Relaxed structures from a DFT study of an N vacancy near the interface of SiO2 on Si3N4

They can include metastable forms and reference structures, such as a clean host or a free molecule. Learned potentials proposed many of the starting structures, and made any amorphous part.

A periodic cell (H22N161O150Si194, charge -4, net moment 1 μB), relaxed in HSE06:
527
Lattice="11.3 11.3 0 -11.3 11.3 0 0.0291 0.0511 25.4063" pbc="T T T"
O -4.965 10.132 0.11
O 6.309 10.152 0.123
Si 6.863 8.628 0.232
Si -4.419 8.61 0.264
Si -8.067 9.712 0.284
Si 3.222 9.733 0.308
O -0.792 10.587 0.327
O 10.466 10.614 0.294
O -2.266 17.188 0.335
O -2.287 5.92 0.353
N 1.803 6.475 0.352
N -0.572 7.869 0.442
N 1.8 17.784 0.359
N -0.581 19.169 0.403
Si -1.684 2.272 0.703
Si -1.632 13.566 0.704
O 5.012 5.917 0.761
N -7.098 8.361 0.82
N 4.199 8.373 0.8
O 5.007 17.208 0.786
N 1.674 20.567 0.823
O -0.235 2.981 0.913
N 1.687 9.27 0.88
O -0.183 14.27 0.939
N -7.491 11.151 1
Si 1.124 2.046 1.062
N 3.789 11.15 1.077
Si 1.182 13.341 1.063
Si -5.162 16.088 1.059
Si 6.15 16.098 1.092
Si -5.769 10.917 1.237
N -3.018 3.114 1.293
Si 3.479 3.829 1.316
Si 5.52 10.919 1.273
N -2.965 14.411 1.286
Si 3.49 15.165 1.35
Si -1.296 6.623 1.43
Si -1.28 17.92 1.396
N -4.997 12.345 1.568
N 6.268 12.351 1.605
O -8.752 13.843 1.636
O 2.578 13.863 1.679
N -6.201 14.81 1.682
N 5.098 14.823 1.721
N -4.66 7.965 1.846
N 6.621 7.958 1.804
N -2.006 12.186 1.822
N 9.251 12.188 1.834
Si -0.651 11.141 1.888
Si 10.604 11.142 1.862
N -0.096 5.511 1.993
Si 1.525 6.127 1.975
N -0.073 16.84 2.005
Si 1.547 17.477 2.001
Si -3.502 12.908 2.059
Si 7.767 12.917 2.082
N 0.627 0.916 2.207
N 0.71 12.193 2.202
N 2.719 4.955 2.328
N -4.175 5.289 2.429
Si -6.252 8.427 2.4
Si 5.037 8.418 2.373
N 2.727 16.293 2.355
N -4.176 16.572 2.392
Si 1.297 20.505 2.533
Si 1.323 9.192 2.585
N -6.086 10.083 2.745
Si -5.765 13.454 2.677
Si 5.52 13.466 2.72
Si -3.257 3.904 2.826
N 5.223 10.061 2.781
Si -7.543 11.044 2.801
Si -3.237 15.201 2.807
N -2.162 18.418 2.849
N -0.333 21.065 2.776
N -2.15 7.111 2.904
N -0.294 9.782 2.851
Si 3.776 11.031 2.879
Si -3.916 18.208 2.926
H -1.047 20.368 2.941
Si -3.912 6.923 3.005
H -1.01 9.077 2.982
N 1.484 7.539 3.079
N 1.503 18.877 3.106
Si -0.32 4.608 3.449
H 3.516 7.009 3.448
N -8.932 10.238 3.363
N -4.211 13.849 3.385
N 7.069 13.854 3.409
N 2.414 10.186 3.501
N -7.012 12.591 3.52
Si -0.289 15.957 3.468
H 3.547 18.372 3.525
N 4.325 12.568 3.626
N 0.88 3.423 3.702
N -1.789 3.806 3.717
N -6.855 7.487 3.7
N 4.376 7.485 3.659
N 0.903 14.753 3.746
N -1.768 15.164 3.728
Si 0.69 1.7 3.844
Si 2.382 4.226 3.847
Si 0.751 13.018 3.823
Si 2.402 15.586 3.88
H -1.52 13.213 4.143
H -1.619 1.716 4.28
N -0.787 12.579 4.42
Si -1.651 6.686 4.546
N 6.759 7.335 4.519
Si -1.655 18.05 4.49
N -0.779 1.26 4.588
N -0.133 5.977 4.62
N -4.473 7.338 4.621
N -0.138 17.35 4.635
N 2.427 5.654 4.722
Si 1.34 6.893 4.734
N -9.339 12.429 4.844
N 2.425 17 4.774
Si 1.365 18.276 4.816
N 1.998 12.448 4.885
N 3.404 3.488 4.992
Si -9.331 10.696 5.01
Si -7.76 13.117 5.042
N 3.462 14.84 4.98
N -2.871 16.867 5.036
N -2.834 5.511 5.081
Si 5.191 7.149 5.138
Si 1.943 10.721 5.096
Si 3.555 13.178 5.112
Si -6.07 7.199 5.227
H -3.777 13.775 5.19
H 7.378 13.795 5.217
H -5.463 10.822 5.325
Si -2.239 3.984 5.456
Si -2.212 15.387 5.46
N 0.397 21.504 5.524
N 0.392 10.398 5.654
Si -0.939 11.575 5.736
N -2.143 19.126 5.719
N -2.02 7.714 5.854
N -8.003 10.204 5.917
Si 10.497 11.491 5.879
N -3.121 14.05 5.926
N 8.063 13.998 5.946
Si -3.564 18.14 5.853
Si 3.285 4.945 5.974
N 4.854 5.613 6.005
Si -3.518 6.762 5.986
Si 3.345 16.294 5.993
N 4.891 16.948 6.08
N 1.846 7.679 6.208
N 3.09 10.129 6.24
N -2.262 10.614 6.197
N 9.017 10.72 6.337
Si -6.515 10.971 6.346
N 1.845 19.026 6.328
H -0.373 4.892 6.363
H 5.563 10.642 6.428
N 5.031 8.234 6.516
N -6.293 8.299 6.531
N -6.885 12.704 6.454
H -0.541 16.527 6.483
N -1.043 4.179 6.616
N 4.198 12.82 6.679
N -1.164 15.769 6.726
Si 3.338 8.495 6.796
Si -1.986 9.018 6.88
Si -2.095 20.35 6.853
Si 4.298 11.119 6.975
Si -7.971 8.737 7.065
N -0.538 12.131 7.284
N -4.32 17.843 7.341
Si 0.491 21.416 7.27
N -0.089 0.497 7.383
N 2.228 5.137 7.351
N -4.197 6.424 7.432
Si 0.383 10.614 7.37
N 2.294 16.387 7.359
Si -5.503 16.52 7.426
Si 7.504 13.74 7.547
Si -3.72 13.828 7.511
Si 5.888 16.566 7.484
N -5.173 14.804 7.612
Si 1.821 6.756 7.744
N -3.533 9.202 7.718
N 7.615 9.174 7.652
Si -3.126 10.917 7.682
N 6.103 14.783 7.658
Si 6.289 8.114 7.816
Si 8.013 10.881 7.769
N -4.239 12.214 7.775
Si 1.885 18.016 7.791
Si -5.21 8.732 7.855
N -0.499 9.255 7.93
N -6.004 10.325 7.868
N 6.812 12.13 7.932
Si -6.572 13.705 7.889
N -0.713 20.303 7.87
N 1.641 11.497 8.149
Si 4.716 13.834 8.109
Si -0.922 3.62 8.205
N 0.596 14.455 8.245
N 0.678 2.982 8.283
N 3.162 7.659 8.315
Si -1.012 15.14 8.277
N -2.268 2.541 8.42
Si 0.542 12.792 8.391
N 3.261 18.738 8.389
N -2.294 14.035 8.501
Si 0.756 1.296 8.594
Si 2.015 3.974 8.609
Si -8.988 10.169 8.567
Si 1.986 15.33 8.642
N 4.221 10.832 8.698
N -7.931 14.35 8.673
N 4.914 5.512 8.831
N 0.589 6.932 8.947
Si -5.399 11.487 8.907
N -9 11.882 8.87
N 3.272 14.321 8.888
N 0.537 18.065 8.918
N 5.032 16.72 8.955
N 8.902 11.075 9.212
N -2.331 11.168 9.194
Si 5.679 11.643 9.244
Si 0.261 8.58 9.294
N -6.345 12.75 9.309
Si 0.028 19.681 9.277
Si 4.292 6.966 9.444
N 5.605 8.117 9.44
Si 2.604 10.955 9.438
N -0.996 4.741 9.509
Si -6.877 6.911 9.477
N -5.668 8.156 9.501
H -6.255 16.102 9.54
Si 9.459 12.676 9.617
Si -1.86 12.778 9.587
H -1.916 5.136 9.658
N 5.113 13.126 9.735
N -1.089 16.107 9.692
H 5.491 16.19 9.684
N 1.428 20.593 9.762
N 1.706 9.536 9.873
Si -8.001 12.982 9.892
N -0.208 1.191 10.033
N -0.177 12.594 9.966
N 1.765 4.776 10.135
Si 0.297 5.653 10.164
N 1.747 16.073 10.195
N -4.781 10.639 10.262
N 6.459 10.599 10.303
H -1.792 15.798 10.346
Si 0.267 16.962 10.255
Si 3.581 13.568 10.43
Si 8.048 11.127 10.679
Si -3.219 11.171 10.652
N 2.427 12.261 10.691
Si 5.85 9.092 10.836
Si -5.422 9.152 10.85
N -0.393 8.676 10.877
N -0.581 19.834 10.887
N 3.84 6.481 11.023
H -2.503 7.036 10.96
N 8.391 12.828 10.951
N -2.843 12.884 10.965
N 3.933 17.758 11.088
H -2.599 18.088 11.285
Si 2.97 4.914 11.388
Si 0.667 12.151 11.361
Si 2.971 16.317 11.363
Si 1.018 20.498 11.386
Si 0.65 1.131 11.541
Si 1.17 9.197 11.463
Si -1.328 7.504 11.709
N 3.672 14.748 11.73
N -0.139 6.225 11.78
N -7.487 14.866 11.78
O 7.013 8.704 11.946
N 4.452 9.129 11.914
N -6.816 9.185 11.933
N -0.122 17.461 11.904
Si -1.387 18.69 11.853
O -4.253 8.76 11.952
N -10.393 10.676 12.186
N -2.584 10.767 12.229
Si 3.746 7.582 12.31
Si -7.565 7.663 12.294
N 0.915 10.665 12.27
N 8.64 10.746 12.265
N 1.997 19.313 12.344
N 2.021 8.018 12.428
Si -2.218 12.474 12.477
Si 8.964 12.477 12.511
N -0.509 12.896 12.586
N -0.721 1.64 12.688
O 2.198 5.43 12.768
O 2.27 16.712 12.795
Si 1.12 6.598 12.901
Si 1.18 17.909 12.931
Si 7.384 9.919 13.006
Si -3.864 9.967 12.995
N -5.204 11.091 13.05
O -5.492 15.996 13.036
O 5.583 16.014 12.985
N 6.024 11.03 13.051
Si -6.73 14.874 13.244
N -1.699 8.121 13.272
Si 4.567 10.187 13.311
Si -6.694 10.274 13.301
Si 4.487 14.826 13.274
H -1.149 8.955 13.446
N -1.677 19.427 13.383
O -8.052 11.124 13.495
O 3.221 11.061 13.535
H -1.129 20.275 13.477
O 5.29 13.496 13.642
Si -9.634 10.772 13.692
O -3.239 12.949 13.666
O 7.905 12.955 13.677
O -5.876 13.579 13.738
N 4.67 7.013 13.767
N -6.671 7.073 13.773
Si 1.655 10.719 13.793
Si -5.334 5.975 13.922
O -3.873 6.74 13.89
Si 6.411 12.416 13.972
Si -4.78 12.475 13.973
Si -5.247 17.248 13.973
O -3.819 18.067 14.01
Si 0.069 1.919 14.129
Si 0.108 13.181 14.121
O 1.122 3.137 14.248
O 1.163 14.392 14.206
O 0.767 6.871 14.488
Si -2.894 7.926 14.476
O 0.879 18.184 14.52
N -3.705 9.439 14.64
O -10.399 11.889 14.562
O 0.925 11.875 14.622
O 3.569 15.058 14.646
Si -2.876 19.276 14.577
O 1.494 20.766 14.636
O 3.611 3.777 14.661
O 1.409 9.427 14.702
N 7.54 9.451 14.668
N 4.809 9.513 14.909
N -6.434 9.581 14.9
Si 4.481 7.882 15.239
Si -6.789 7.961 15.243
O -1.046 13.453 15.202
O -1.049 2.191 15.264
O -5.135 5.19 15.345
Si 2.249 3.316 15.399
Si 1.472 7.996 15.426
Si 2.215 14.605 15.425
O -5.099 16.498 15.423
Si 1.531 19.376 15.418
O -4.832 11.829 15.487
O 6.311 11.812 15.492
Si -4.984 10.2 15.611
Si 6.241 10.171 15.628
O 2.993 7.611 15.786
O -2.186 7.722 15.922
O 3.044 19.013 15.853
O -2.199 19.14 16.044
O -8.889 13.185 16.237
O 2.396 13.193 16.265
O -5.695 7.429 16.358
O 5.548 7.419 16.404
O 1.532 4.365 16.497
O 1.493 15.677 16.46
Si -4.997 6.003 16.721
Si -1.039 1.983 16.837
O -0.835 5.748 16.848
Si -1.063 13.284 16.794
Si -5.002 17.323 16.785
O 0.8 19.572 16.849
O 0.807 8.212 16.886
O -0.852 17.102 16.854
Si -2.016 6.779 17.215
O -5.111 9.971 17.238
O -2.548 12.84 17.172
O 8.768 12.834 17.203
O 0.095 0.94 17.297
O 6.146 9.957 17.253
Si -9.596 12.201 17.346
O 0.077 12.266 17.293
Si -2.022 18.13 17.279
Si 0.212 4.649 17.415
O -3.505 6.125 17.353
Si 1.683 12.192 17.373
Si 0.174 15.976 17.39
O -3.512 17.484 17.419
O -9.309 10.578 17.482
O 1.958 10.568 17.486
O -0.743 14.667 17.529
O -0.693 3.337 17.623
O 5.463 16.444 17.767
O -5.829 16.467 17.841
Si 1.218 9.231 18.085
Si 1.224 20.56 18.067
O -6.59 14.091 18.398
O 4.685 14.097 18.387
O -1.647 7.514 18.634
Si -5.447 10.769 18.604
Si 5.843 10.767 18.619
Si -3.319 13.088 18.554
Si 7.976 13.087 18.566
O 7.275 14.549 18.599
O -4.005 14.555 18.61
O -0.196 9.684 18.743
O -4.453 12.004 18.736
O 6.838 12.002 18.73
O -9.019 12.864 18.72
O 2.27 12.853 18.739
Si 5.805 15.218 18.737
O -1.614 18.813 18.708
O -0.187 21.009 18.74
O -6.9 11.461 18.763
O 4.389 11.46 18.775
Si -5.482 15.21 18.768
O 0.584 5.132 18.905
O 0.573 16.387 18.887
Si -7.463 12.938 19.127
Si 3.833 12.939 19.133
O 2.102 8.389 19.19
O 2.095 19.685 19.158
Si -1.322 8.831 19.535
Si -1.297 20.163 19.556
O -2.238 12.792 19.713
O 9.039 12.805 19.741
O -2.733 9.571 19.777
O 8.584 9.596 19.788
O -5.256 9.834 19.926
O 6.05 9.839 19.94
O 3.843 6.553 20.217
O -5.547 15.882 20.232
O 5.75 15.922 20.186
O 3.84 17.862 20.195
Si 2.503 18.767 20.444
Si 0.732 4.976 20.497
Si 2.511 7.463 20.476
Si 0.738 16.265 20.481
O 1.826 3.807 20.72
O -7.391 13.404 20.675
O 3.924 13.409 20.676
O 1.845 15.109 20.708
O 1.323 6.436 20.938
Si -3.928 9.835 20.854
Si 7.384 9.842 20.861
O 1.317 17.733 20.898
O -0.706 8.724 21.05
Si 4.838 5.597 21.095
Si 4.842 16.919 21.075
O -0.672 20.063 21.06
Si -2.32 12.273 21.24
O -0.655 4.553 21.285
Si 8.97 12.292 21.267
O -0.641 15.833 21.273
Si 3.116 3.236 21.508
O -3.626 11.316 21.496
O 7.675 11.317 21.522
Si 3.135 14.549 21.503
O -1.056 11.339 21.603
O 10.248 11.374 21.627
O 2.881 8.449 21.72
O 2.866 19.754 21.683
O 3.97 4.537 21.967
O -5.512 6.544 21.974
O 5.791 6.527 21.981
O -4.036 8.707 22.01
O 7.276 8.697 22
O -2.316 13.686 22.035
O 3.991 15.849 21.95
Si -0.465 9.932 22.136
O 8.955 13.71 22.054
Si -0.449 21.268 22.149
O 1.114 10.239 22.354
O -10.172 10.263 22.383
Si -1.244 14.841 22.448
Si -1.262 3.56 22.459
O -8.655 13.758 22.816
O 2.668 13.774 22.812
Si -4.491 7.401 22.884
Si 6.812 7.396 22.873
Si 2.19 20.48 22.95
O -0.016 2.692 22.978
Si 2.187 9.194 22.967
O 0.006 13.991 22.99
O -3.21 6.479 23.263
O -3.209 17.779 23.266
O -1.164 9.454 23.504
O -1.171 20.759 23.491
Si 1.395 2.944 23.686
O -1.967 4.341 23.687
Si 1.421 14.258 23.688
O -1.968 15.627 23.661
O 1.46 15.934 23.747
O 1.444 4.622 23.751
O 1.276 8.143 23.802
O 1.274 19.41 23.758
O 3.668 6.551 24.002
O -8.058 9.777 24.032
O 3.682 17.844 24.017
O 3.213 9.831 24.057
Si -2.965 5.372 24.44
N -5.177 7.771 24.404
N 6.106 7.792 24.376
Si -2.958 16.656 24.424
Si 2.536 5.508 24.586
Si 2.54 16.816 24.602
H -1.716 13.139 24.734
H 9.515 13.135 24.738
O 1.466 1.885 24.904
O 1.519 13.198 24.906
O -4.372 4.77 25.013
O -4.367 16.054 24.993
Si 4.704 7.168 25.128
Si -1.332 9.264 25.101
Si -1.346 20.574 25.084
O 3.354 4.241 25.171
Si -6.587 7.161 25.151
O 3.339 15.543 25.2
O 8.435 8.877 25.331
Si 1.08 7.991 25.399
O -2.847 8.867 25.351
Si 1.073 19.286 25.358
